Relaxed crystal structures

BiIn24Al7N32 (P1), relaxed in HSEsol:
{"group": "P1", "cell": {"a": 10.623, "b": 10.641, "c": 10.563, "alpha": 80.36, "beta": 68.27, "gamma": 117.41}, "sites": [["In", "1a", 0.7498, 0.6248, 0.6249], ["In", "1a", 0.398, 0.4861, 0.5906], ["In", "1a", 0.4788, 0.4847, 1.0086], ["In", "1a", 0.9776, 0.9853, 1.0129], ["In", "1a", 0.6452, 0.8556, 0.9681], ["In", "1a", 0.7275, 0.8539, 0.3817], ["In", "1a", 0.2403, 0.3657, 0.3819], ["In", "1a", 0.8989, 0.2302, 0.3417], ["In", "1a", 0.9799, 0.228, 0.7555], ["In", "1a", 0.4906, 0.7394, 0.7566], ["In", "1a", 0.1491, 0.6063, 0.715], ["In", "1a", 0.2262, 0.6032, 0.1325], ["In", "1a", 0.7396, 0.116, 0.132], ["In", "1a", 0.4006, 0.9752, 0.0969], ["In", "1a", 0.4806, 0.9794, 0.5045], ["In", "1a", 0.9902, 0.4888, 0.5059], ["In", "1a", 0.6568, 0.3594, 0.4595], ["In", "1a", 0.7368, 0.3559, 0.8794], ["In", "1a", 0.2392, 0.8557, 0.8816], ["In", "1a", 0.9007, 0.734, 0.8435], ["In", "1a", 0.9797, 0.7309, 0.2542], ["In", "1a", 0.4905, 0.2411, 0.2548], ["In", "1a", 0.1418, 0.1049, 0.2265], ["In", "1a", 0.2255, 0.099, 0.6265], ["Bi", "1a", 0.3907, 0.2219, 0.8485], ["Al", "1a", 0.6516, 0.6119, 0.2136], ["Al", "1a", 0.9054, 0.9859, 0.5877], ["Al", "1a", 0.1393, 0.3645, 0.971], ["Al", "1a", 0.4036, 0.7359, 0.3377], ["Al", "1a", 0.662, 0.1035, 0.7095], ["Al", "1a", 0.8998, 0.4891, 0.0882], ["Al", "1a", 0.1568, 0.8625, 0.4593], ["N", "1a", 0.1418, 0.1885, 1.0274], ["N", "1a", 0.3398, 0.2984, 0.2167], ["N", "1a", 0.4221, 0.2969, 0.6237], ["N", "1a", 0.597, 0.4314, 0.8349], ["N", "1a", 0.4419, 0.5716, 0.3662], ["N", "1a", 0.5902, 0.6714, 0.5928], ["N", "1a", 0.6702, 0.6679, 0.0226], ["N", "1a", 0.8226, 0.7821, 0.2159], ["N", "1a", 0.6996, 0.9399, 0.7388], ["N", "1a", 0.8336, 0.0468, 0.9671], ["N", "1a", 0.912, 0.0359, 0.4036], ["N", "1a", 0.0771, 0.161, 0.586], ["N", "1a", 0.9332, 0.3246, 0.1209], ["N", "1a", 0.0887, 0.4204, 0.3424], ["N", "1a", 0.1658, 0.4138, 0.7739], ["N", "1a", 0.3241, 0.5359, 0.9629], ["N", "1a", 0.1932, 0.6952, 0.4895], ["N", "1a", 0.341, 0.7947, 0.7129], ["N", "1a", 0.4154, 0.7829, 0.1515], ["N", "1a", 0.5769, 0.9105, 0.336], ["N", "1a", 0.4556, 0.0329, 0.8701], ["N", "1a", 0.5893, 0.1734, 0.0909], ["N", "1a", 0.6689, 0.1637, 0.5224], ["N", "1a", 0.8281, 0.2845, 0.7106], ["N", "1a", 0.692, 0.4477, 0.2386], ["N", "1a", 0.8417, 0.5488, 0.4661], ["N", "1a", 0.9217, 0.5438, 0.8955], ["N", "1a", 0.0733, 0.6584, 0.0895], ["N", "1a", 0.9514, 0.8256, 0.6139], ["N", "1a", 0.0948, 0.9275, 0.8446], ["N", "1a", 0.1691, 0.9162, 0.2701], ["N", "1a", 0.3296, 0.0352, 0.4583]]}
